Relaxed surfaces of Zr6ZnN (P-1)

Miller indices refer to the conventional cell with roughly a = 5.1 Å, b = 5.8 Å, c = 5.9 Å, alpha = 80.8°, beta = 66.8°, gamma = 89.8°. A slab's termination, or an adsorbate's site, needn't be the most stable one. Unless it was free, the lattice is the bulk crystal's, which may come from another functional.

A (010) slab (4 N, 4 Zn and 24 Zr atoms), relaxed in r2SCAN:
32
Lattice="5.9291 0 0 -1.9068 9.3473 0 0 0 26.3986" pbc="T T F"
Zn 5.795 0.001 7.58
Zr 4.236 3.358 8.562
Zr 0.426 8.167 8.561
Zr 3.535 6.866 9.246
Zr 1.427 2.132 9.278
Zr 0.392 5.248 9.48
Zr 4.259 0.572 9.661
N -0.406 7.147 10.294
N 3.458 2.524 10.356
Zr 2.64 4.439 11.066
Zr -1.174 9.089 11.097
Zr -0.468 2.926 11.524
Zr 1.556 7.526 11.509
Zr 2.661 1.558 12.225
Zr -1.231 6.186 12.171
Zn 5.01 0.373 13.141
Zn 1.105 5.002 13.257
Zr 3.454 3.818 14.174
Zr -0.49 8.537 14.228
Zr 0.654 2.45 14.875
Zr 2.652 7.197 14.889
Zr 3.475 0.937 15.332
Zr -0.547 5.634 15.302
N 2.657 2.852 16.043
N -1.314 7.576 16.104
Zr 1.856 4.803 16.737
Zr 5.723 0.128 16.919
Zr 4.688 3.244 17.121
Zr 0.673 7.857 17.153
Zr 1.879 2.018 17.836
Zr 3.783 6.557 17.837
Zn 0.32 5.375 18.819

A (010) slab with F added as an adsorbate (1 F, 8 N, 8 Zn and 48 Zr atoms), relaxed in r2SCAN with the first 34 atoms held:
65
Lattice="4.0224 9.3473 0 -11.8583 0 0 0 0 26.3986" pbc="T T F"
Zn -6.063 0.001 6.33
Zn -0.134 0.001 6.33
Zr -7.623 3.358 7.312
Zr -1.693 3.358 7.312
Zr -5.504 8.167 7.311
Zr 0.426 8.167 7.311
Zr -10.431 2.132 8.028
Zr -4.502 2.132 8.028
Zr -8.323 6.866 7.996
Zr -2.394 6.866 7.996
Zr -5.537 5.248 8.23
Zr 0.392 5.248 8.23
Zr -7.599 0.572 8.411
Zr -1.67 0.572 8.411
N -6.336 7.147 9.044
N -0.406 7.147 9.044
N -8.4 2.524 9.106
N -2.471 2.524 9.106
Zr -9.219 4.439 9.816
Zr -3.289 4.439 9.816
Zr -7.104 9.089 9.847
Zr -1.174 9.089 9.847
Zr -6.397 2.926 10.274
Zr -0.468 2.926 10.274
Zr -4.373 7.526 10.259
Zr 1.556 7.526 10.259
Zr -7.16 6.186 10.921
Zr -1.231 6.186 10.921
Zr -9.198 1.558 10.975
Zr -3.268 1.558 10.975
Zn -6.848 0.373 11.891
Zn -0.919 0.373 11.891
Zn -4.825 5.002 12.007
Zn 1.105 5.002 12.007
Zr -8.399 3.811 12.922
Zr -2.467 3.824 12.911
Zr -6.428 8.535 13.016
Zr -0.481 8.526 12.986
Zr 0.658 2.448 13.609
Zr -5.276 2.451 13.602
Zr -3.273 7.207 13.642
Zr 2.663 7.183 13.597
Zr -8.388 0.93 14.09
Zr -2.472 0.932 14.066
Zr -6.483 5.628 14.063
Zr -0.537 5.634 14.057
N -9.208 2.84 14.791
N -3.288 2.858 14.757
N -7.26 7.576 14.895
N -1.281 7.578 14.858
Zr 1.881 4.815 15.445
Zr -4.048 4.822 15.463
Zr -6.092 0.129 15.672
Zr -0.274 0.114 15.732
Zr -1.26 3.21 15.841
Zr -7.173 3.211 15.869
Zr -5.255 7.858 15.925
Zr 0.754 7.848 15.953
Zr -10.035 2.034 16.582
Zr -4.066 2.061 16.57
Zr -8.052 6.544 16.629
Zr -2.105 6.576 16.584
F 2.58 8.254 17.28
Zn 0.222 5.111 17.504
Zn -5.642 5.249 17.518

A (010) slab with F added as an adsorbate (1 F, 8 N, 8 Zn and 48 Zr atoms), relaxed in r2SCAN with the first 34 atoms held:
65
Lattice="4.0224 9.3473 0 -11.8583 0 0 0 0 26.3986" pbc="T T F"
Zn -6.063 0.001 6.33
Zn -0.134 0.001 6.33
Zr -7.623 3.358 7.312
Zr -1.693 3.358 7.312
Zr -5.504 8.167 7.311
Zr 0.426 8.167 7.311
Zr -10.431 2.132 8.028
Zr -4.502 2.132 8.028
Zr -8.323 6.866 7.996
Zr -2.394 6.866 7.996
Zr -5.537 5.248 8.23
Zr 0.392 5.248 8.23
Zr -7.599 0.572 8.411
Zr -1.67 0.572 8.411
N -6.336 7.147 9.044
N -0.406 7.147 9.044
N -8.4 2.524 9.106
N -2.471 2.524 9.106
Zr -9.219 4.439 9.816
Zr -3.289 4.439 9.816
Zr -7.104 9.089 9.847
Zr -1.174 9.089 9.847
Zr -6.397 2.926 10.274
Zr -0.468 2.926 10.274
Zr -4.373 7.526 10.259
Zr 1.556 7.526 10.259
Zr -7.16 6.186 10.921
Zr -1.231 6.186 10.921
Zr -9.198 1.558 10.975
Zr -3.268 1.558 10.975
Zn -6.848 0.373 11.891
Zn -0.919 0.373 11.891
Zn -4.825 5.002 12.007
Zn 1.105 5.002 12.007
Zr -2.477 3.843 12.932
Zr -8.396 3.85 12.977
Zr -6.431 8.577 12.982
Zr -0.505 8.558 12.959
Zr -5.272 2.459 13.642
Zr -3.285 7.19 13.639
Zr 2.646 7.186 13.632
Zr 0.651 2.458 13.67
Zr -6.451 5.679 14.038
Zr -0.528 5.658 14.04
Zr -8.333 0.982 14.062
Zr -2.44 0.959 14.062
N -3.274 2.872 14.791
N -1.321 7.581 14.848
N -9.175 2.876 14.859
N -7.264 7.593 14.852
Zr -4.133 4.786 15.527
Zr 1.781 4.804 15.519
Zr -6.149 0.106 15.662
Zr -0.278 0.103 15.686
Zr -1.27 3.282 15.861
Zr -5.263 7.916 15.862
Zr 0.683 7.907 15.853
Zr -7.154 3.281 15.997
Zr -9.836 1.883 16.617
Zr -3.974 1.974 16.589
Zr -8.121 6.549 16.571
Zr -2.14 6.53 16.588
Zn -5.49 5.681 17.64
Zn 0.503 5.807 17.691
F -8.225 2.478 17.796

A (010) slab with F added as an adsorbate (1 F, 8 N, 8 Zn and 48 Zr atoms), relaxed in r2SCAN with the first 34 atoms held:
65
Lattice="4.0224 9.3473 0 -11.8583 0 0 0 0 26.3986" pbc="T T F"
Zn -6.063 0.001 6.33
Zn -0.134 0.001 6.33
Zr -7.623 3.358 7.312
Zr -1.693 3.358 7.312
Zr -5.504 8.167 7.311
Zr 0.426 8.167 7.311
Zr -10.431 2.132 8.028
Zr -4.502 2.132 8.028
Zr -8.323 6.866 7.996
Zr -2.394 6.866 7.996
Zr -5.537 5.248 8.23
Zr 0.392 5.248 8.23
Zr -7.599 0.572 8.411
Zr -1.67 0.572 8.411
N -6.336 7.147 9.044
N -0.406 7.147 9.044
N -8.4 2.524 9.106
N -2.471 2.524 9.106
Zr -9.219 4.439 9.816
Zr -3.289 4.439 9.816
Zr -7.104 9.089 9.847
Zr -1.174 9.089 9.847
Zr -6.397 2.926 10.274
Zr -0.468 2.926 10.274
Zr -4.373 7.526 10.259
Zr 1.556 7.526 10.259
Zr -7.16 6.186 10.921
Zr -1.231 6.186 10.921
Zr -9.198 1.558 10.975
Zr -3.268 1.558 10.975
Zn -6.848 0.373 11.891
Zn -0.919 0.373 11.891
Zn -4.825 5.002 12.007
Zn 1.105 5.002 12.007
Zr -8.403 3.842 12.926
Zr -2.47 3.834 12.923
Zr -0.499 8.549 12.974
Zr -6.434 8.572 12.989
Zr -5.271 2.46 13.632
Zr -3.279 7.203 13.648
Zr 2.641 7.181 13.629
Zr 0.67 2.444 13.695
Zr -0.53 5.642 14.049
Zr -6.454 5.661 14.032
Zr -8.361 0.969 14.1
Zr -2.44 0.95 14.068
N -9.175 2.872 14.829
N -3.266 2.862 14.788
N -7.257 7.573 14.843
N -1.316 7.579 14.86
Zr -4.087 4.799 15.503
Zr 1.817 4.78 15.522
Zr -6.149 0.131 15.676
Zr -0.257 0.083 15.682
Zr -7.152 3.298 15.848
Zr -1.263 3.273 15.863
Zr -5.263 7.868 15.886
Zr 0.684 7.887 15.874
Zr -4.024 2.002 16.584
Zr -8.101 6.535 16.576
Zr -2.126 6.54 16.592
Zr -9.88 1.92 16.759
Zn -5.542 5.512 17.609
Zn 0.485 5.697 17.677
F -9.773 1.771 18.679

A (1-12) slab (4 N, 4 Zn and 24 Zr atoms), relaxed in r2SCAN with the first 16 atoms held:
32
Lattice="7.7276 0 0 3.2205 8.4079 0 0 0 22.5674" pbc="T T F"
Zr 6.083 7.041 9.931
Zr 0.417 0.532 10.011
Zr 5.059 1.342 9.969
Zn 2.243 2.547 10.068
Zr 4.07 4.563 10.126
N 3.854 6.751 10.068
Zr 7.155 3.753 10.167
Zr 9.352 6.461 10.206
Zr 1.731 4.111 12.361
Zr 7.012 6.009 12.442
Zr 3.927 6.819 12.4
N 7.229 3.821 12.499
Zn 8.839 8.025 12.499
Zr 2.803 0.822 12.598
Zr 7.445 1.632 12.556
Zr 5 3.531 12.637
Zr 4.601 3.409 7.388
N 4.92 1.293 7.586
Zr 7.105 1.793 7.584
Zr 8.437 7.579 7.563
Zn 6.628 5.296 7.755
Zr 3.764 6.692 7.848
Zr 2.71 0.967 7.884
Zr 1.667 4.343 7.943
Zr 9.416 6.229 14.624
Zr 5.152 1.197 14.683
Zr 7.318 3.88 14.719
Zn 4.455 5.276 14.812
Zr 0.757 0.371 14.983
N 2.942 0.871 14.981
Zr 2.646 2.993 15.004
Zr 6.482 7.163 15.179

A (1-12) slab (4 N, 4 Zn and 24 Zr atoms), relaxed in r2SCAN with the first 16 atoms held:
32
Lattice="7.7276 0 0 3.2205 8.4079 0 0 0 22.5674" pbc="T T F"
Zr 4.601 3.409 6.138
N 4.92 1.293 6.336
Zr 7.105 1.793 6.334
Zr 8.437 7.579 6.313
Zn 6.628 5.296 6.505
Zr 2.71 0.967 6.634
Zr 3.764 6.692 6.598
Zr 1.667 4.343 6.693
Zr 5.059 1.342 8.719
Zr 6.083 7.041 8.681
Zr 0.417 0.532 8.761
Zn 2.243 2.547 8.818
N 3.854 6.751 8.818
Zr 7.155 3.753 8.917
Zr 4.07 4.563 8.876
Zr 9.352 6.461 8.956
Zn 8.791 8.18 11.004
Zr 1.737 4.152 11.139
Zr 3.937 6.9 11.107
N 7.222 3.81 11.237
Zr 6.958 6.011 11.232
Zr 2.827 0.818 11.314
Zr 7.587 1.611 11.427
Zr 5.014 3.382 11.434
Zr 9.35 6.34 13.273
Zr 5.213 1.042 13.421
Zn 4.418 5.32 13.441
Zr 7.329 3.893 13.46
Zr 2.674 2.919 13.67
Zr 0.896 0.227 13.789
N 3.055 0.811 13.757
Zr 6.521 7.097 14.07

A (1-12) slab with F added as an adsorbate (1 F, 4 N, 4 Zn and 24 Zr atoms), relaxed in r2SCAN with the first 16 atoms held:
33
Lattice="7.7276 0 0 3.2205 8.4079 0 0 0 22.5674" pbc="T T F"
Zr 4.601 3.409 6.138
N 4.92 1.293 6.336
Zr 7.105 1.793 6.334
Zr 8.437 7.579 6.313
Zn 6.628 5.296 6.505
Zr 2.71 0.967 6.634
Zr 3.764 6.692 6.598
Zr 1.667 4.343 6.693
Zr 5.059 1.342 8.719
Zr 6.083 7.041 8.681
Zr 0.417 0.532 8.761
Zn 2.243 2.547 8.818
N 3.854 6.751 8.818
Zr 7.155 3.753 8.917
Zr 4.07 4.563 8.876
Zr 9.352 6.461 8.956
Zr 1.765 4.127 11.146
Zr 3.913 6.92 11.126
Zn 8.777 8.151 11.066
Zr 6.986 5.996 11.216
Zr 2.821 0.829 11.301
N 7.228 3.803 11.25
Zr 7.531 1.618 11.365
Zr 4.999 3.384 11.457
Zn 4.322 5.273 13.413
Zr 9.357 6.33 13.418
Zr 5.143 0.878 13.532
Zr 7.37 3.891 13.467
N 2.985 0.798 13.7
Zr 2.695 2.942 13.708
Zr 0.804 0.393 13.78
Zr 6.352 7.042 13.903
F 9.913 8.244 14.776

A (1-12) slab with F added as an adsorbate (1 F, 4 N, 4 Zn and 24 Zr atoms), relaxed in r2SCAN with the first 16 atoms held:
33
Lattice="7.7276 0 0 3.2205 8.4079 0 0 0 22.5674" pbc="T T F"
Zr 4.601 3.409 6.138
N 4.92 1.293 6.336
Zr 7.105 1.793 6.334
Zr 8.437 7.579 6.313
Zn 6.628 5.296 6.505
Zr 2.71 0.967 6.634
Zr 3.764 6.692 6.598
Zr 1.667 4.343 6.693
Zr 5.059 1.342 8.719
Zr 6.083 7.041 8.681
Zr 0.417 0.532 8.761
Zn 2.243 2.547 8.818
N 3.854 6.751 8.818
Zr 7.155 3.753 8.917
Zr 4.07 4.563 8.876
Zr 9.352 6.461 8.956
Zr 3.954 6.897 11.081
Zn 8.767 8.182 11.083
Zr 1.716 4.13 11.152
Zr 6.956 5.983 11.248
Zr 2.871 0.813 11.31
N 7.224 3.789 11.262
Zr 7.567 1.583 11.396
Zr 5.009 3.386 11.427
Zr 9.379 6.387 13.252
Zn 4.405 5.35 13.409
Zr 7.248 3.739 13.526
Zr 5.266 1.175 13.633
Zr 2.663 2.886 13.62
Zr 0.909 0.179 13.72
N 3.082 0.793 13.745
Zr 6.565 7.097 14.053
F 6.326 2.418 14.994

A (1-12) slab with F added as an adsorbate (1 F, 4 N, 4 Zn and 24 Zr atoms), relaxed in r2SCAN with the first 16 atoms held:
33
Lattice="7.7276 0 0 3.2205 8.4079 0 0 0 22.5674" pbc="T T F"
Zr 4.601 3.409 6.138
N 4.92 1.293 6.336
Zr 7.105 1.793 6.334
Zr 8.437 7.579 6.313
Zn 6.628 5.296 6.505
Zr 2.71 0.967 6.634
Zr 3.764 6.692 6.598
Zr 1.667 4.343 6.693
Zr 5.059 1.342 8.719
Zr 6.083 7.041 8.681
Zr 0.417 0.532 8.761
Zn 2.243 2.547 8.818
N 3.854 6.751 8.818
Zr 7.155 3.753 8.917
Zr 4.07 4.563 8.876
Zr 9.352 6.461 8.956
Zn 8.798 8.168 11.035
Zr 1.738 4.144 11.12
Zr 3.935 6.882 11.112
Zr 6.963 6.014 11.229
Zr 2.825 0.817 11.324
N 7.214 3.824 11.259
Zr 7.569 1.629 11.439
Zr 5.009 3.366 11.392
Zr 9.371 6.308 13.349
Zr 5.204 1.085 13.426
Zn 4.467 5.244 13.421
Zr 7.358 3.945 13.472
Zr 2.57 2.939 13.723
Zr 0.851 0.251 13.758
N 3.035 0.865 13.75
Zr 6.445 7.159 13.991
F 9.062 4.41 14.833

A (1-12) slab with F added as an adsorbate (1 F, 4 N, 4 Zn and 24 Zr atoms), relaxed in r2SCAN with the first 16 atoms held:
33
Lattice="7.7276 0 0 3.2205 8.4079 0 0 0 22.5674" pbc="T T F"
Zr 4.601 3.409 6.138
N 4.92 1.293 6.336
Zr 7.105 1.793 6.334
Zr 8.437 7.579 6.313
Zn 6.628 5.296 6.505
Zr 2.71 0.967 6.634
Zr 3.764 6.692 6.598
Zr 1.667 4.343 6.693
Zr 5.059 1.342 8.719
Zr 6.083 7.041 8.681
Zr 0.417 0.532 8.761
Zn 2.243 2.547 8.818
N 3.854 6.751 8.818
Zr 7.155 3.753 8.917
Zr 4.07 4.563 8.876
Zr 9.352 6.461 8.956
Zn 8.705 8.148 11.006
Zr 1.72 4.134 11.143
Zr 3.925 6.91 11.101
N 7.218 3.779 11.242
Zr 2.816 0.818 11.344
Zr 6.93 5.981 11.291
Zr 7.537 1.57 11.376
Zr 5.003 3.363 11.418
Zr 9.374 6.347 13.229
Zr 5.211 1.026 13.423
Zn 4.473 5.341 13.38
Zr 7.323 3.813 13.458
Zr 2.703 2.932 13.683
Zr 0.844 0.294 13.792
N 3.025 0.819 13.765
Zr 6.517 7.131 14.294
F 6.591 6.829 16.202

A (121) slab (4 N, 4 Zn and 24 Zr atoms), relaxed in r2SCAN with the first 16 atoms held:
32
Lattice="6.0986 0 0 0.6641 10.3284 0 0 0 23.0847" pbc="T T F"
Zr 0.06 0.575 10.007
Zr 4.788 6.268 10.023
Zr 3.02 1.784 10.258
Zn 2.375 4.829 10.289
Zr 1.73 7.874 10.32
N 2.707 9.993 10.289
Zr 6.06 3.39 10.554
Zr 4.69 9.083 10.57
Zr 3.869 4.364 12.515
Zr 2.499 10.057 12.53
Zr 4.875 1.335 12.827
N 5.852 3.454 12.796
Zr 0.73 5.574 12.765
Zn 6.184 8.618 12.796
Zr 1.736 2.544 13.077
Zr 3.771 7.179 13.062
Zr 3.12 7.145 7.458
N 5.087 6.218 7.703
Zn 4.499 1.313 7.786
Zr 1.065 2.453 7.779
Zr 6.039 8.256 7.853
Zr 4.201 4.16 7.962
Zr 0.952 5.335 8.044
Zr 2.925 9.902 8.112
Zr 5.634 3.546 14.973
Zr 1.508 8.112 15.041
Zr 4.358 9.287 15.122
Zr 2.52 5.192 15.232
Zr 0.731 0.666 15.306
Zn 3.396 1.806 15.299
N 3.472 7.229 15.381
Zr 5.439 6.303 15.626

A (121) slab (4 N, 4 Zn and 24 Zr atoms), relaxed in r2SCAN with the first 16 atoms held:
32
Lattice="6.0986 0 0 0.6641 10.3284 0 0 0 23.0847" pbc="T T F"
Zr 3.12 7.145 6.208
Zn 4.499 1.313 6.536
Zr 1.065 2.453 6.529
N 5.087 6.218 6.453
Zr 6.039 8.256 6.603
Zr 4.201 4.16 6.712
Zr 0.952 5.335 6.794
Zr 2.925 9.902 6.862
Zr 0.06 0.575 8.757
Zr 4.788 6.268 8.773
Zr 3.02 1.784 9.008
Zn 2.375 4.829 9.039
N 2.707 9.993 9.039
Zr 1.73 7.874 9.07
Zr 6.06 3.39 9.304
Zr 4.69 9.083 9.32
Zr 3.866 4.374 11.244
Zr 2.561 10.051 11.283
N 5.859 3.466 11.539
Zr 0.697 5.596 11.547
Zn 6.201 8.745 11.519
Zr 4.938 1.364 11.562
Zr 3.784 7.173 11.732
Zr 1.738 2.584 12.015
Zr 5.567 3.557 13.734
Zr 1.502 8.088 13.742
Zr 4.381 9.234 13.838
Zr 2.519 5.193 13.975
Zr 0.701 0.626 14.056
Zn 3.445 1.687 14.102
N 3.466 7.213 14.088
Zr 5.422 6.292 14.398

A (121) slab with F added as an adsorbate (1 F, 4 N, 4 Zn and 24 Zr atoms), relaxed in r2SCAN with the first 16 atoms held:
33
Lattice="6.0986 0 0 0.6641 10.3284 0 0 0 23.0847" pbc="T T F"
Zr 3.12 7.145 6.208
Zn 4.499 1.313 6.536
Zr 1.065 2.453 6.529
N 5.087 6.218 6.453
Zr 6.039 8.256 6.603
Zr 4.201 4.16 6.712
Zr 0.952 5.335 6.794
Zr 2.925 9.902 6.862
Zr 0.06 0.575 8.757
Zr 4.788 6.268 8.773
Zr 3.02 1.784 9.008
Zn 2.375 4.829 9.039
N 2.707 9.993 9.039
Zr 1.73 7.874 9.07
Zr 6.06 3.39 9.304
Zr 4.69 9.083 9.32
Zr 3.858 4.338 11.264
Zr 2.528 10.037 11.275
Zr 4.948 1.312 11.542
Zn 6.196 8.596 11.498
N 5.844 3.438 11.56
Zr 0.685 5.58 11.558
Zr 3.732 7.147 11.739
Zr 1.732 2.572 12.015
Zr 1.543 8.147 13.734
Zr 5.626 3.583 13.762
Zr 4.405 9.271 13.817
Zr 0.698 0.641 14.044
Zn 3.482 1.727 14.073
Zr 2.478 5.24 14.053
N 3.495 7.257 14.092
Zr 5.417 6.291 14.372
F 0.641 4.771 15.352

A (121) slab with F added as an adsorbate (1 F, 4 N, 4 Zn and 24 Zr atoms), relaxed in r2SCAN with the first 16 atoms held:
33
Lattice="6.0986 0 0 0.6641 10.3284 0 0 0 23.0847" pbc="T T F"
Zr 3.12 7.145 6.208
Zn 4.499 1.313 6.536
Zr 1.065 2.453 6.529
N 5.087 6.218 6.453
Zr 6.039 8.256 6.603
Zr 4.201 4.16 6.712
Zr 0.952 5.335 6.794
Zr 2.925 9.902 6.862
Zr 0.06 0.575 8.757
Zr 4.788 6.268 8.773
Zr 3.02 1.784 9.008
Zn 2.375 4.829 9.039
N 2.707 9.993 9.039
Zr 1.73 7.874 9.07
Zr 6.06 3.39 9.304
Zr 4.69 9.083 9.32
Zr 3.824 4.367 11.299
Zr 2.415 10.034 11.263
Zr 4.946 1.315 11.531
Zr 0.674 5.514 11.489
N 5.832 3.415 11.551
Zn 6.227 8.346 11.576
Zr 3.574 7.191 11.669
Zr 1.725 2.541 12.034
Zr 5.501 3.564 13.719
Zr 4.389 9.285 13.689
Zr 2.45 5.281 14.012
N 3.41 7.3 14.011
Zr 1.486 8.278 13.982
Zr 0.669 0.724 14.091
Zn 3.448 1.644 14.057
Zr 5.397 6.434 14.155
F 4.264 4.78 15.241
